Relaxed point defects in MnSn (P6/mmm)

Each is one defect in a periodic cell, named by the atoms that it adds and removes. Nearby atoms may have rearranged, and its site needn't be the most stable one. Unless it was free, the lattice is the bulk crystal's, which may come from another functional.

One Mn vacancy (Mn23Sn24, net moment 3 μB), relaxed in r2SCAN:
47
Lattice="2.7704 -4.7984 -9.1178 0 0 -18.2356 2.7208 14.3666 9.1178" pbc="T T T"
Mn 1.39 -2.403 -22.778
Mn 2.766 -0.005 -22.781
Sn 2.791 -1.519 -20.467
Sn 2.75 1.513 -20.489
Mn 1.385 -2.37 -18.236
Sn 0.037 0.009 -18.236
Mn 1.396 2.374 -18.236
Mn 4.098 2.359 -18.236
Sn 2.782 4.811 -18.236
Mn 4.13 7.175 -18.236
Sn 2.791 -1.519 -16.004
Sn 2.75 1.513 -15.982
Mn 1.39 -2.403 -13.693
Sn 0.045 0.023 -13.65
Mn 2.766 -0.005 -13.69
Mn 1.388 2.386 -13.68
Mn 4.121 2.382 -13.668
Sn 2.788 4.807 -13.691
Mn 4.129 7.172 -13.683
Sn 2.769 -1.619 -11.407
Sn 2.698 1.556 -11.4
Sn 2.725 7.969 -11.403
Sn 2.705 11.154 -11.394
Sn 0.031 0.022 -9.118
Mn 2.752 -0.02 -9.118
Mn 1.388 2.385 -9.118
Mn 4.115 2.377 -9.118
Sn 2.756 4.806 -9.118
Mn 4.124 7.163 -9.118
Mn 2.726 9.566 -9.118
Sn 2.769 -1.619 -6.829
Sn 2.698 1.556 -6.835
Sn 2.725 7.969 -6.832
Sn 2.705 11.154 -6.842
Sn 0.045 0.023 -4.585
Mn 1.388 2.386 -4.555
Mn 4.121 2.382 -4.568
Mn 4.129 7.172 -4.553
Mn 2.736 9.586 -4.56
Sn 2.788 4.807 -4.545
Sn 2.737 7.98 -2.275
Sn 2.686 11.144 -2.282
Mn 2.725 9.576 0
Mn 4.092 11.947 0
Sn 2.737 7.98 2.275
Sn 2.686 11.144 2.282
Mn 2.736 9.586 4.56

One Sn vacancy (Mn24Sn23, net moment 0.5 μB), relaxed in r2SCAN:
47
Lattice="2.7704 -4.7984 -9.1178 0 0 -18.2356 2.7208 14.3666 9.1178" pbc="T T T"
Mn 2.775 -0.005 -22.801
Sn 2.762 -1.605 -20.515
Sn 2.71 1.564 -20.523
Mn 1.391 -2.399 -18.227
Sn 0.058 0.033 -18.191
Mn 2.783 0.021 -18.227
Mn 1.41 2.4 -18.227
Mn 4.088 2.36 -18.23
Sn 2.791 4.804 -18.165
Mn 4.141 7.175 -18.229
Sn 2.791 -1.483 -15.956
Mn 1.391 -2.399 -13.685
Sn 0.058 0.033 -13.721
Mn 2.783 0.021 -13.685
Mn 1.41 2.4 -13.685
Mn 4.088 2.36 -13.682
Sn 2.791 4.804 -13.748
Mn 4.141 7.175 -13.683
Sn 2.762 -1.605 -11.397
Sn 2.71 1.564 -11.389
Sn 2.73 7.974 -11.407
Sn 2.691 11.151 -11.397
Mn 1.388 -2.394 -9.11
Sn 0.05 0.029 -9.131
Mn 2.775 -0.005 -9.111
Mn 1.383 2.405 -9.111
Mn 4.124 7.178 -9.114
Mn 2.738 9.58 -9.114
Sn 2.785 4.813 -9.047
Sn 2.881 -1.64 -6.838
Sn 2.671 1.542 -6.838
Sn 2.632 7.918 -6.838
Sn 2.728 11.139 -6.838
Mn 1.388 -2.394 -4.567
Mn 1.383 2.405 -4.565
Sn 2.785 4.813 -4.63
Mn 4.124 7.178 -4.563
Mn 2.738 9.58 -4.563
Sn 0.05 0.029 -4.546
Sn 2.73 7.974 -2.269
Sn 2.691 11.151 -2.279
Mn 1.361 7.183 0.029
Mn 2.743 9.595 0.006
Sn 2.764 7.993 2.279
Sn 2.7 11.188 2.279
Mn 1.361 7.183 4.53
Mn 2.743 9.595 4.553
